Relaxed structures from a DFT study of an adatom of H on free-standing monolayer SnO

They can include metastable forms and reference structures, such as a clean host or a free molecule. Learned potentials proposed many of the starting structures, and made any amorphous part.

A slab (HO50Sn50, charge -1), relaxed in r2SCAN+rVV10:
101
Lattice="18.7767 0 0 0 18.7767 0 0 0 18" pbc="T T F"
Sn 5.703 1.857 7.436
Sn 9.556 1.908 7.449
Sn 5.702 16.915 7.437
Sn 9.553 16.862 7.449
Sn 13.197 2.01 7.496
Sn 9.332 5.73 7.537
Sn 9.326 13.041 7.537
Sn 13.196 16.758 7.494
Sn 1.679 1.806 7.576
Sn 16.805 1.935 7.554
Sn 5.574 5.5 7.584
Sn 13.165 5.821 7.608
Sn 5.48 9.384 7.648
Sn 9.209 9.385 7.597
Sn 13.164 12.949 7.606
Sn 5.571 13.27 7.588
Sn 16.809 16.835 7.554
Sn 1.679 16.967 7.579
Sn 1.844 5.485 7.702
Sn 17.019 5.688 7.742
Sn 1.998 9.384 7.703
Sn 13.18 9.387 7.655
Sn 17.072 9.386 7.744
Sn 17.024 13.083 7.742
Sn 1.848 13.285 7.704
O 16.245 18.772 8.091
O 13.093 18.771 8.367
O 3.769 1.845 8.501
O 3.768 16.928 8.502
O 7.672 1.839 8.565
O 9.446 3.813 8.597
O 9.441 14.956 8.599
O 7.67 16.932 8.566
O 5.735 18.775 8.601
O 9.597 18.773 8.576
O 1.91 -0.002 8.669
O 11.375 1.993 8.721
O 5.71 3.614 8.745
O 13.115 3.998 8.729
O 7.47 5.593 8.733
O 11.188 5.823 8.693
O 5.506 7.378 8.702
O 11.162 9.387 8.651
O 5.504 11.388 8.702
O 11.185 12.948 8.688
O 7.465 13.177 8.737
O 13.113 14.77 8.731
O 5.708 15.159 8.747
O 11.373 16.774 8.719
O 14.946 2.09 8.791
O 3.722 5.386 8.819
O 15.069 5.793 8.766
O 2 7.427 8.775
O 9.214 7.582 8.801
O 7.266 9.384 8.831
O 15.128 9.387 8.794
O 9.211 11.189 8.802
O 2.003 11.34 8.774
O 15.071 12.979 8.76
O 3.723 13.384 8.826
O 14.948 16.674 8.782
O 18.533 1.683 8.897
O 1.751 3.538 8.874
O 16.907 3.873 8.912
O 13.144 7.617 8.923
O 0.211 9.385 8.909
O 13.143 11.157 8.923
O 16.912 14.895 8.914
O 1.753 15.234 8.876
O 18.533 17.089 8.903
O 0.104 5.604 8.994
O 17.063 7.557 8.967
O 3.785 9.382 9.027
O 17.065 11.215 8.968
O 0.11 13.165 8.995
Sn 3.794 -0.001 9.739
Sn 7.665 18.774 9.741
Sn 7.601 3.672 9.828
Sn 7.598 15.1 9.83
Sn 11.431 18.771 9.767
Sn 14.987 18.773 9.789
Sn 3.763 3.517 9.9
Sn 11.268 3.87 9.852
Sn 7.367 7.458 9.935
Sn 11.165 7.59 9.935
Sn 11.164 11.182 9.934
Sn 7.364 11.309 9.936
Sn 11.265 14.899 9.851
Sn 3.763 15.257 9.902
Sn 14.973 3.884 9.965
Sn 3.77 7.37 10.002
Sn 15.081 7.565 10.03
Sn 15.082 11.209 10.029
Sn 3.77 11.395 10.004
Sn 14.975 14.885 9.961
Sn 18.707 3.615 10.077
Sn 0.167 7.493 10.084
Sn 0.169 11.276 10.084
Sn 18.71 15.155 10.08
Sn 0.055 0.001 10.273
H 16.976 0.005 10.564

A slab (HO50Sn50, charge -2, net moment 1 μB), relaxed in r2SCAN+rVV10:
101
Lattice="18.7767 0 0 0 18.7767 0 0 0 18" pbc="T T F"
Sn 16.754 2.097 7.187
Sn 13.213 12.918 7.212
Sn 5.564 13.357 7.153
Sn 13.289 16.848 7.249
Sn 16.873 16.947 7.241
Sn 13.17 1.995 7.326
Sn 2.056 5.476 7.333
Sn 9.273 5.595 7.348
Sn 16.937 5.73 7.315
Sn 12.969 5.816 7.314
Sn 17.054 9.274 7.301
Sn 2.119 9.366 7.321
Sn 13.027 9.354 7.289
Sn 9.133 9.517 7.315
Sn 16.971 12.931 7.253
Sn 9.297 13.239 7.283
Sn 1.929 13.252 7.315
Sn 5.685 1.582 7.42
Sn 9.512 1.741 7.392
Sn 1.787 1.789 7.388
Sn 5.712 5.46 7.372
Sn 5.621 9.478 7.36
Sn 9.563 16.844 7.374
Sn 1.687 16.997 7.475
Sn 5.609 16.715 7.588
O 16.516 0.143 7.959
O 18.611 2.207 8.171
O 13.286 0.02 8.338
O 14.909 5.884 8.321
O 15.045 9.267 8.277
O 11.329 12.993 8.303
O 13.281 14.816 8.267
O 16.883 14.803 8.317
O 13.034 3.988 8.44
O 0.155 5.6 8.407
O 2.115 7.399 8.42
O 5.685 7.437 8.419
O 9.163 7.572 8.378
O 0.266 9.309 8.438
O 11.006 9.48 8.393
O 2.073 11.319 8.409
O 5.575 11.431 8.423
O 15.079 12.858 8.403
O 0.032 12.969 8.431
O 3.802 1.69 8.531
O 7.654 1.654 8.539
O 5.741 3.516 8.506
O 9.413 3.655 8.484
O 11.068 5.747 8.547
O 17.015 11.035 8.53
O 13.125 11.082 8.544
O 9.179 11.445 8.491
O 3.784 13.438 8.531
O 7.361 13.449 8.462
O 9.624 14.976 8.49
O 1.606 15.079 8.467
O 7.729 16.825 8.522
O 11.538 16.813 8.526
O 15.081 16.774 8.492
O 11.405 1.889 8.596
O 14.929 2.142 8.581
O 2.004 3.637 8.559
O 16.77 4.043 8.584
O 3.916 5.459 8.572
O 7.511 5.503 8.637
O 17.047 7.511 8.602
O 12.934 7.642 8.606
O 3.525 16.925 8.588
O 9.643 18.675 8.589
O 3.867 9.392 8.654
O 7.381 9.508 8.654
O 18.473 16.947 8.691
O 1.689 0.091 8.755
O 5.699 18.641 8.792
O 5.601 15.6 9.41
Sn 15.131 0.08 9.514
Sn 15.086 14.848 9.525
Sn 18.739 3.734 9.594
Sn 0.223 7.435 9.622
Sn 11.02 7.634 9.644
Sn 14.995 7.575 9.614
Sn 15.07 11.075 9.603
Sn 0.163 11.178 9.615
Sn 11.163 11.285 9.596
Sn 11.472 14.872 9.56
Sn 3.848 3.557 9.7
Sn 7.562 3.566 9.699
Sn 11.245 3.812 9.679
Sn 14.919 4 9.65
Sn 3.887 7.42 9.674
Sn 7.435 7.517 9.683
Sn 3.822 11.441 9.666
Sn 7.356 11.502 9.667
Sn 18.625 14.922 9.652
Sn 11.518 18.712 9.675
Sn 7.653 18.63 9.768
Sn 3.722 18.719 9.824
Sn 3.595 15.149 9.899
Sn 7.593 15.097 9.86
Sn 0.112 18.478 10.141
H 1.256 17.218 10.847

A slab (HO50Sn50, charge -2, net moment 1 μB), relaxed in r2SCAN+rVV10:
101
Lattice="18.7767 0 0 0 18.7767 0 0 0 18" pbc="T T F"
Sn 1.96 1.942 7.221
Sn 16.768 1.968 7.224
Sn 5.805 5.67 7.346
Sn 5.807 1.839 7.353
Sn 9.424 1.766 7.403
Sn 13.005 1.846 7.385
Sn 1.92 5.493 7.355
Sn 16.842 5.525 7.365
Sn 12.982 5.731 7.356
Sn 9.401 5.757 7.376
Sn 1.864 9.237 7.409
Sn 16.968 9.249 7.399
Sn 5.551 9.426 7.397
Sn 13.21 9.451 7.382
Sn 9.36 9.591 7.375
Sn 9.363 13.117 7.404
Sn 13.334 13.128 7.416
Sn 5.421 13.171 7.45
Sn 17.03 13.177 7.433
Sn 9.399 16.722 7.399
Sn 5.559 16.837 7.407
Sn 13.229 16.794 7.396
Sn 1.797 17.074 7.447
Sn 16.98 17.063 7.426
Sn 1.81 13.208 7.463
O 18.744 2.272 7.902
O 16.655 0.194 8.35
O 2.038 0.202 8.412
O 9.422 3.766 8.401
O 12.896 3.854 8.433
O 3.924 5.59 8.424
O 14.851 5.668 8.446
O 11.368 13.094 8.443
O 4.025 1.967 8.483
O 5.906 3.805 8.451
O 18.767 5.465 8.457
O 5.715 7.546 8.541
O 9.376 7.757 8.494
O 15.094 9.307 8.548
O 7.442 9.554 8.51
O 11.289 9.577 8.472
O 16.995 11.148 8.5
O 1.847 11.151 8.49
O 7.373 13.12 8.481
O 7.509 16.727 8.531
O 11.295 16.7 8.534
O 9.418 18.588 8.523
O 5.746 18.703 8.479
O 13.08 18.659 8.483
O 7.64 1.794 8.648
O 14.707 1.97 8.614
O 2.045 3.714 8.6
O 16.677 3.741 8.595
O 7.661 5.756 8.64
O 1.907 7.309 8.578
O 16.896 7.352 8.59
O 13.058 7.615 8.563
O 0.033 9.193 8.607
O 3.706 9.268 8.602
O 5.446 11.281 8.594
O 13.311 11.276 8.609
O 15.21 13.118 8.633
O 13.272 14.933 8.628
O 5.505 14.996 8.65
O 1.791 15.113 8.598
O 17.011 15.067 8.561
O 3.714 16.94 8.599
O 15.077 16.867 8.577
O 11.206 1.79 8.676
O 11.135 5.796 8.654
O 9.358 11.371 8.702
O 0.03 13.073 8.669
O 3.586 13.16 8.714
O 9.386 14.863 8.652
O 18.765 17.076 8.68
Sn 18.768 3.524 9.568
Sn 3.728 0.099 9.699
Sn 15.033 0.061 9.683
Sn 3.935 3.739 9.656
Sn 7.638 3.767 9.7
Sn 11.181 3.792 9.706
Sn 14.827 3.798 9.689
Sn 0.014 7.275 9.721
Sn 3.804 7.381 9.7
Sn 14.987 7.452 9.702
Sn 7.546 7.653 9.714
Sn 11.213 7.695 9.715
Sn 0.03 11.165 9.728
Sn 15.181 11.215 9.737
Sn 7.392 11.337 9.739
Sn 11.345 11.336 9.724
Sn 7.432 14.939 9.743
Sn 11.343 14.902 9.728
Sn 7.53 18.642 9.709
Sn 11.285 18.618 9.716
Sn 3.618 11.217 9.766
Sn 3.605 15.13 9.822
Sn 15.181 15.052 9.77
Sn 18.773 15.161 9.863
Sn 0.126 18.42 10.434
H 1.635 17.403 10.779

A slab (HO50Sn50, charge -2, net moment 1 μB), relaxed in r2SCAN+rVV10:
101
Lattice="18.7767 0 0 0 18.7767 0 0 0 18" pbc="T T F"
Sn 1.844 13.066 7.126
Sn 13.129 1.863 7.244
Sn 16.768 2.105 7.151
Sn 12.9 5.742 7.245
Sn 17.06 13.028 7.22
Sn 13.377 16.796 7.248
Sn 17.021 16.983 7.222
Sn 1.722 17.057 7.243
Sn 9.431 1.653 7.307
Sn 5.837 5.561 7.336
Sn 9.348 5.644 7.307
Sn 16.84 5.665 7.319
Sn 16.953 9.203 7.271
Sn 5.645 9.458 7.349
Sn 13.06 9.46 7.254
Sn 9.265 9.628 7.304
Sn 13.309 13.096 7.255
Sn 9.356 13.245 7.284
Sn 5.392 13.327 7.334
Sn 5.413 16.846 7.341
Sn 9.464 16.778 7.267
Sn 5.688 1.738 7.371
Sn 1.868 1.941 7.434
Sn 2.025 5.539 7.392
Sn 2.04 9.18 7.364
O 1.329 15.054 7.621
O 16.622 0.181 7.981
O 18.651 2.344 8.076
O 9.416 3.599 8.33
O 12.91 3.84 8.303
O 14.762 5.764 8.318
O 9.295 7.694 8.325
O 14.983 9.291 8.336
O 11.364 13.156 8.323
O 17.058 14.906 8.281
O 7.496 16.785 8.284
O 13.295 18.696 8.349
O 0.055 5.609 8.404
O 5.834 7.482 8.417
O 12.9 7.636 8.437
O 0.089 9.132 8.394
O 11.138 9.602 8.414
O 16.997 11.031 8.404
O 5.489 11.443 8.442
O 0.115 12.889 8.429
O 15.214 12.995 8.407
O 7.381 13.309 8.356
O 13.367 14.911 8.439
O 11.467 16.77 8.353
O 7.593 1.639 8.524
O 11.31 1.715 8.481
O 14.875 2.087 8.484
O 5.879 3.682 8.464
O 4.006 5.56 8.478
O 1.96 11.005 8.465
O 13.209 11.261 8.489
O 3.486 13.264 8.538
O 9.469 15.006 8.538
O 15.224 16.807 8.466
O 9.494 18.547 8.517
O 5.604 18.598 8.542
O 3.97 1.881 8.608
O 16.698 3.997 8.621
O 11.069 5.714 8.586
O 2.064 7.357 8.638
O 16.854 7.416 8.606
O 3.925 9.285 8.615
O 7.44 9.605 8.57
O 9.298 11.495 8.558
O 5.439 15.109 8.606
O 3.43 16.927 8.563
O 18.751 17.087 8.587
O 2.044 3.77 8.656
O 7.683 5.601 8.653
O 1.809 0.425 8.904
Sn 15.178 0.069 9.491
Sn 0.202 14.968 9.475
Sn 11.202 3.695 9.587
Sn 18.692 3.751 9.604
Sn 14.802 3.907 9.599
Sn 14.874 7.52 9.587
Sn 11.101 7.673 9.606
Sn 0.084 11.075 9.583
Sn 15.135 11.161 9.572
Sn 11.273 11.399 9.612
Sn 7.381 11.503 9.644
Sn 15.306 14.933 9.569
Sn 11.437 14.969 9.573
Sn 7.418 15.07 9.624
Sn 7.531 18.547 9.627
Sn 11.438 18.608 9.584
Sn 7.652 3.611 9.656
Sn 3.95 3.712 9.714
Sn 0.055 7.381 9.672
Sn 3.97 7.406 9.703
Sn 7.574 7.592 9.657
Sn 3.694 11.322 9.669
Sn 3.715 18.77 9.808
Sn 3.529 15.106 9.893
Sn 0.199 18.572 10.12
H 1.433 17.43 10.874

A slab (HO50Sn50, charge -2, net moment 1 μB), relaxed in r2SCAN+rVV10:
101
Lattice="18.7767 0 0 0 18.7767 0 0 0 18" pbc="T T F"
Sn 5.674 5.522 7.151
Sn 16.782 5.869 7.241
Sn 2.117 13.056 7.226
Sn 13.32 1.745 7.333
Sn 16.86 1.847 7.335
Sn 9.436 5.466 7.309
Sn 1.855 5.685 7.311
Sn 13.176 5.734 7.251
Sn 5.779 9.196 7.335
Sn 2.066 9.326 7.321
Sn 9.276 9.316 7.343
Sn 12.949 9.549 7.29
Sn 16.887 9.579 7.279
Sn 17.029 13.103 7.349
Sn 9.505 1.847 7.374
Sn 1.674 1.988 7.371
Sn 5.65 13.204 7.369
Sn 12.992 13.195 7.383
Sn 9.213 13.301 7.371
Sn 13.22 16.785 7.381
Sn 1.825 16.916 7.368
Sn 9.318 17.057 7.377
Sn 5.504 17.199 7.384
Sn 5.56 2.174 7.516
Sn 17.02 16.684 7.475
O 0.216 12.813 8.114
O 2.22 14.973 8.14
O 13.3 3.75 8.295
O 16.77 3.916 8.27
O 14.877 9.607 8.321
O 7.539 5.332 8.441
O 3.798 5.492 8.432
O 18.604 5.873 8.381
O 9.382 7.313 8.446
O 13.058 7.689 8.398
O 0.085 9.451 8.351
O 5.771 11.178 8.392
O 9.22 11.328 8.371
O 14.898 13.102 8.433
O 5.554 15.231 8.426
O 11.278 16.931 8.447
O 1.684 0.143 8.534
O 11.511 1.765 8.508
O 7.639 1.969 8.479
O 3.492 2.069 8.511
O 9.68 3.675 8.498
O 1.581 3.91 8.468
O 11.421 5.628 8.475
O 14.958 5.844 8.509
O 5.767 7.312 8.534
O 16.783 7.779 8.462
O 3.959 9.201 8.498
O 11.055 9.41 8.546
O 2.176 11.124 8.513
O 9.232 15.228 8.549
O 7.406 17.153 8.512
O 13.333 18.616 8.53
O 16.936 18.633 8.453
O 15.119 1.817 8.628
O 18.551 1.977 8.631
O 1.938 7.483 8.564
O 12.881 11.346 8.556
O 16.89 11.31 8.607
O 7.416 13.289 8.648
O 11.034 13.267 8.559
O 13.052 14.996 8.628
O 15.134 16.664 8.574
O 3.64 17.152 8.558
O 9.458 0.06 8.652
O 5.525 0.235 8.685
O 7.582 9.239 8.677
O 3.95 13.072 8.661
O 16.998 14.749 8.746
O 0.086 16.79 8.733
O 5.596 3.336 9.33
Sn 11.489 3.723 9.61
Sn 15.043 3.848 9.584
Sn 18.564 3.958 9.601
Sn 11.238 7.487 9.628
Sn 14.921 7.747 9.587
Sn 18.741 7.656 9.598
Sn 0.194 11.303 9.562
Sn 14.939 11.325 9.639
Sn 3.703 15.079 9.608
Sn 3.592 0.196 9.724
Sn 7.455 0.172 9.738
Sn 7.564 7.264 9.69
Sn 3.878 7.356 9.665
Sn 3.96 11.149 9.68
Sn 7.484 11.252 9.68
Sn 11.032 11.329 9.67
Sn 11.136 15.119 9.709
Sn 7.349 15.238 9.689
Sn 15.15 18.62 9.727
Sn 11.389 18.734 9.699
Sn 18.71 0.041 9.757
Sn 7.607 3.676 9.837
Sn 3.604 3.796 9.826
Sn 15.01 14.863 9.767
Sn 18.541 15.229 10.166
H 17.252 16.372 10.849

A slab (HO50Sn50, charge -2, net moment 1 μB), relaxed in HSE06:
101
Lattice="18.8887 0 0 0 18.8887 0 0 0 18" pbc="T T F"
Sn 1.975 2.008 7.157
Sn 16.902 2.007 7.172
Sn 9.469 1.769 7.338
Sn 5.829 1.874 7.292
Sn 13.081 1.863 7.327
Sn 1.94 5.566 7.292
Sn 16.925 5.58 7.298
Sn 5.871 5.738 7.282
Sn 9.46 5.797 7.316
Sn 13.033 5.77 7.289
Sn 1.883 9.296 7.34
Sn 17.038 9.311 7.331
Sn 5.611 9.498 7.333
Sn 13.269 9.527 7.319
Sn 9.43 9.687 7.314
Sn 9.42 13.227 7.34
Sn 9.442 16.837 7.328
Sn 5.555 16.941 7.34
Sn 13.334 16.906 7.337
Sn 13.425 13.244 7.36
Sn 1.81 13.278 7.411
Sn 5.446 13.258 7.385
Sn 17.132 13.264 7.384
Sn 1.785 17.193 7.413
Sn 17.115 17.199 7.407
O 18.874 2.327 7.851
O 2.117 0.234 8.274
O 16.743 0.231 8.285
O 9.472 3.772 8.325
O 3.975 5.669 8.33
O 4.071 2.035 8.443
O 5.967 3.867 8.367
O 12.95 3.89 8.356
O 18.87 5.532 8.374
O 14.913 5.717 8.356
O 9.446 7.836 8.4
O 7.51 9.65 8.44
O 11.359 9.675 8.42
O 1.863 11.195 8.432
O 17.07 11.198 8.436
O 7.408 13.219 8.403
O 11.445 13.215 8.37
O 7.527 16.841 8.439
O 11.362 16.812 8.436
O 5.738 18.816 8.401
O 13.173 18.765 8.42
O 2.072 3.796 8.538
O 16.766 3.79 8.522
O 1.922 7.369 8.522
O 16.971 7.407 8.519
O 5.792 7.617 8.477
O 13.1 7.667 8.476
O 0.019 9.245 8.5
O 3.75 9.32 8.51
O 15.149 9.363 8.476
O 5.481 11.358 8.519
O 13.394 11.377 8.523
O 1.777 15.176 8.544
O 17.141 15.155 8.506
O 3.7 17.026 8.535
O 15.205 16.977 8.509
O 9.46 18.697 8.46
O 7.663 1.797 8.564
O 11.272 1.786 8.59
O 14.768 2.004 8.564
O 7.741 5.81 8.588
O 11.176 5.833 8.599
O 9.424 11.485 8.633
O 0.023 13.11 8.603
O 3.6 13.231 8.639
O 15.31 13.218 8.577
O 9.43 14.979 8.576
O 5.519 15.092 8.573
O 13.368 15.054 8.574
O 18.887 17.195 8.706
Sn -0.002 3.608 9.488
Sn 3.746 0.126 9.604
Sn 15.121 0.089 9.609
Sn 3.974 3.817 9.576
Sn 7.687 3.796 9.615
Sn 11.236 3.811 9.621
Sn 14.904 3.842 9.605
Sn 0 7.343 9.632
Sn 3.847 7.449 9.614
Sn 15.047 7.502 9.612
Sn 7.622 7.725 9.635
Sn 11.269 7.754 9.633
Sn 0.02 11.207 9.643
Sn 11.419 11.447 9.643
Sn 11.411 15.025 9.641
Sn 11.351 18.726 9.626
Sn 7.546 18.754 9.617
Sn 3.648 11.282 9.681
Sn 15.256 11.293 9.657
Sn 7.445 11.435 9.656
Sn 7.459 15.049 9.65
Sn 3.612 15.214 9.744
Sn 15.292 15.162 9.701
Sn 0.003 15.235 9.807
Sn 0.102 18.465 10.519
H 1.615 17.465 10.843

A slab (HO50Sn50, charge -2, net moment 1 μB), relaxed in HSE06:
101
Lattice="18.8887 0 0 0 18.8887 0 0 0 18" pbc="T T F"
Sn 1.946 16.888 7.157
Sn 16.875 16.856 7.169
Sn 5.533 1.942 7.348
Sn 9.463 2.049 7.331
Sn 13.346 1.979 7.337
Sn 9.415 5.642 7.343
Sn 9.391 9.196 7.316
Sn 5.606 9.372 7.331
Sn 13.23 9.373 7.321
Sn 1.905 9.59 7.339
Sn 17.041 9.594 7.333
Sn 9.427 13.105 7.316
Sn 13.007 13.102 7.294
Sn 5.866 13.182 7.277
Sn 1.951 13.326 7.291
Sn 16.923 13.282 7.303
Sn 5.814 17.047 7.293
Sn 13.082 17.005 7.325
Sn 9.472 17.135 7.341
Sn 1.744 1.695 7.415
Sn 17.081 1.69 7.4
Sn 1.791 5.607 7.411
Sn 5.435 5.594 7.387
Sn 13.417 5.674 7.36
Sn 17.116 5.657 7.385
O 18.848 16.549 7.855
O 14.897 13.143 8.349
O 3.987 13.246 8.34
O 9.455 15.134 8.326
O 16.713 18.647 8.258
O 2.071 18.657 8.283
O 5.717 0.089 8.432
O 13.186 0.103 8.406
O 7.533 2.042 8.417
O 11.398 2.076 8.441
O 7.402 5.63 8.402
O 11.44 5.678 8.373
O 1.869 7.688 8.428
O 11.307 9.22 8.423
O 15.127 9.541 8.45
O 9.397 11.062 8.387
O 5.786 11.277 8.442
O 18.881 13.339 8.368
O 12.937 14.977 8.365
O 5.96 15.066 8.357
O 4.043 16.876 8.43
O 9.484 0.203 8.475
O 3.659 1.86 8.53
O 15.197 1.91 8.537
O 1.737 3.709 8.548
O 17.11 3.763 8.489
O 5.475 7.492 8.51
O 13.362 7.54 8.535
O 17.07 7.729 8.453
O 7.484 9.223 8.462
O 3.766 9.552 8.526
O 0.044 9.656 8.488
O 13.059 11.217 8.495
O 1.955 11.52 8.518
O 16.974 11.471 8.547
O 2.062 15.099 8.535
O 16.759 15.061 8.527
O 5.504 3.769 8.597
O 9.447 3.892 8.588
O 13.382 3.857 8.555
O 3.583 5.631 8.635
O 15.298 5.72 8.58
O 0.006 5.797 8.605
O 9.398 7.386 8.627
O 7.712 13.105 8.597
O 11.139 13.056 8.599
O 14.77 16.852 8.562
O 7.662 17.127 8.557
O 11.277 17.096 8.593
O 18.837 1.699 8.703
Sn 18.877 15.267 9.487
Sn 7.548 0.151 9.621
Sn 11.373 0.157 9.629
Sn 11.429 3.866 9.641
Sn 11.39 7.447 9.646
Sn 0.025 7.697 9.644
Sn 11.221 11.136 9.635
Sn 7.592 11.174 9.63
Sn 3.865 11.445 9.609
Sn 15.03 11.376 9.616
Sn 0.022 11.54 9.632
Sn 14.894 15.017 9.606
Sn 3.964 15.097 9.573
Sn 7.673 15.122 9.614
Sn 11.22 15.075 9.623
Sn 3.709 18.767 9.609
Sn 15.117 18.781 9.607
Sn 3.579 3.663 9.748
Sn 15.282 3.749 9.699
Sn 7.46 3.815 9.653
Sn 7.427 7.424 9.657
Sn 3.648 7.586 9.68
Sn 15.24 7.631 9.658
Sn 18.854 3.662 9.804
Sn 0.056 0.422 10.514
H 1.558 1.433 10.843

A slab (HO50Sn50, charge +1), relaxed in HSE06:
101
Lattice="18.8887 0 0 0 18.8887 0 0 0 18" pbc="T T F"
Sn 5.7 1.991 6.814
Sn 9.414 1.991 6.814
Sn 5.707 16.907 6.812
Sn 9.405 16.906 6.812
Sn 1.838 1.851 7.014
Sn 13.274 1.85 7.014
Sn 5.614 5.736 6.984
Sn 9.498 5.737 6.985
Sn 5.62 13.148 6.983
Sn 9.49 13.148 6.983
Sn 1.846 17.036 7.009
Sn 13.266 17.034 7.009
Sn 16.999 1.83 7.093
Sn 1.767 5.592 7.092
Sn 13.344 5.594 7.092
Sn 17 5.708 7.117
Sn 1.829 9.443 7.075
Sn 5.559 9.437 7.08
Sn 9.552 9.438 7.08
Sn 13.283 9.445 7.075
Sn 17.001 13.18 7.112
Sn 1.782 13.295 7.086
Sn 13.33 13.294 7.086
Sn 17 17.046 7.087
Sn 17.001 9.452 7.153
O 5.705 0.007 7.848
O 9.408 0.006 7.848
O 7.557 1.945 8.018
O 3.832 1.964 7.986
O 11.28 1.964 7.988
O 3.842 16.929 7.982
O 11.27 16.926 7.982
O 7.556 16.959 8.026
O 16.999 3.685 8.071
O 5.704 3.851 8.085
O 9.409 3.852 8.084
O 7.556 5.784 8.078
O 7.555 9.437 8.133
O 7.555 13.096 8.086
O 5.714 15.041 8.073
O 9.396 15.039 8.073
O 17 15.193 8.073
O 2.068 18.886 8.08
O 13.043 18.884 8.079
O 3.666 5.57 8.172
O 11.445 5.572 8.173
O 1.816 7.488 8.185
O 13.295 7.491 8.185
O 5.557 11.32 8.246
O 9.552 11.32 8.247
O 1.83 11.4 8.18
O 13.282 11.4 8.181
O 3.68 13.318 8.173
O 11.431 13.317 8.172
O 1.728 3.608 8.297
O 13.383 3.61 8.296
O 5.555 7.556 8.252
O 9.556 7.557 8.252
O 17 7.589 8.327
O 3.651 9.438 8.3
O 11.46 9.44 8.299
O 0.022 9.451 8.31
O 15.092 9.452 8.309
O 17.002 11.313 8.336
O 15.178 13.275 8.345
O 18.824 13.276 8.345
O 1.741 15.281 8.294
O 13.371 15.279 8.293
O 15.304 17.29 8.345
O 18.696 17.291 8.345
O 15.303 1.587 8.351
O 18.694 1.588 8.351
O 15.189 5.615 8.361
O 18.81 5.613 8.36
Sn 3.94 0.001 9.143
Sn 7.556 0.008 9.093
Sn 11.172 0 9.143
Sn 7.557 3.82 9.237
Sn 7.555 15.072 9.236
Sn 3.814 3.716 9.295
Sn 11.298 3.717 9.295
Sn 7.555 7.562 9.334
Sn 7.555 11.315 9.333
Sn 3.824 15.175 9.29
Sn 11.287 15.173 9.29
Sn 15.193 3.673 9.438
Sn 18.806 3.672 9.438
Sn 3.68 7.504 9.392
Sn 11.431 7.506 9.391
Sn 3.687 11.378 9.389
Sn 11.423 11.378 9.389
Sn 15.187 15.211 9.432
Sn 18.814 15.212 9.432
Sn 0.006 7.55 9.467
Sn 15.106 7.552 9.467
Sn 0.014 11.348 9.465
Sn 15.099 11.348 9.465
Sn 0.255 18.883 9.703
Sn 14.855 18.882 9.703
O 16.999 18.876 10.227
H 16.999 18.872 11.188

A slab (HO50Sn50, charge +1), relaxed in HSE06:
101
Lattice="18.8887 0 0 0 18.8887 0 0 0 18" pbc="T T F"
Sn 5.722 2.127 7.303
Sn 9.41 2.121 7.306
Sn 16.995 1.73 7.427
Sn 1.869 1.811 7.416
Sn 13.249 1.802 7.422
Sn 5.555 5.757 7.419
Sn 9.57 5.763 7.418
Sn 5.74 16.996 7.352
Sn 9.372 16.988 7.353
Sn 1.642 5.614 7.473
Sn 13.471 5.624 7.472
Sn 16.997 5.674 7.501
Sn 5.567 9.309 7.498
Sn 9.543 9.317 7.497
Sn 1.758 9.527 7.498
Sn 13.359 9.542 7.497
Sn 17.006 9.617 7.522
Sn 5.721 13.052 7.484
Sn 9.38 13.051 7.482
Sn 1.977 13.288 7.559
Sn 13.144 13.289 7.558
Sn 17.011 13.481 7.596
Sn 2.051 16.99 7.583
Sn 13.066 16.975 7.585
Sn 17.004 17.145 8.029
O 5.77 0.171 8.338
O 9.352 0.159 8.337
O 3.839 2.047 8.406
O 11.28 2.036 8.425
O 16.992 3.598 8.442
O 7.564 5.814 8.385
O 7.568 2.147 8.54
O 1.65 7.56 8.53
O 13.464 7.577 8.525
O 7.555 9.215 8.534
O 5.781 15.046 8.468
O 9.321 15.04 8.472
O 1.629 3.559 8.63
O 13.481 3.561 8.624
O 5.632 3.985 8.633
O 9.499 3.988 8.628
O 3.479 5.602 8.578
O 11.642 5.614 8.585
O 17 7.632 8.584
O 7.555 17.055 8.58
O 12.983 0.04 8.664
O 2.13 0.059 8.665
O 15.324 1.438 8.704
O 18.663 1.446 8.707
O 3.598 9.399 8.658
O 11.515 9.416 8.653
O 5.659 11.115 8.683
O 9.444 11.121 8.687
O 1.855 11.443 8.71
O 13.265 11.454 8.719
O 17.01 11.583 8.657
O 7.548 13.029 8.735
O 3.916 13.153 8.707
O 11.194 13.153 8.692
O 0.054 13.432 8.698
O 15.078 13.433 8.691
O 4 17.042 8.689
O 11.114 17.023 8.686
O 15.247 5.596 8.814
O 18.745 5.588 8.809
O 5.47 7.472 8.757
O 9.65 7.482 8.755
O 15.196 9.608 8.757
O 18.813 9.597 8.761
O 2.103 15.131 8.796
O 13.018 15.119 8.807
O 14.87 17.047 8.854
O 0.251 17.058 8.853
O 17.01 15.289 8.969
Sn 7.561 0.15 9.604
Sn 4.041 0.138 9.687
Sn 11.076 0.123 9.69
Sn 3.705 3.779 9.723
Sn 11.418 3.783 9.726
Sn 7.567 3.97 9.719
Sn 7.552 15.083 9.728
Sn 15.238 3.623 9.812
Sn 18.754 3.615 9.81
Sn 3.547 7.498 9.791
Sn 7.559 7.473 9.774
Sn 11.57 7.513 9.789
Sn 15.2 7.618 9.837
Sn 18.801 7.607 9.838
Sn 7.552 11.12 9.826
Sn 4.021 15.095 9.829
Sn 11.09 15.085 9.829
Sn 3.767 11.266 9.855
Sn 11.344 11.275 9.852
Sn 15.143 11.495 9.871
Sn 18.872 11.489 9.872
Sn 14.93 15.145 9.986
Sn 0.195 15.151 9.985
O 17.002 18.193 9.993
Sn 0.409 18.866 10.084
Sn 14.703 18.855 10.084
H 17.001 17.534 10.697
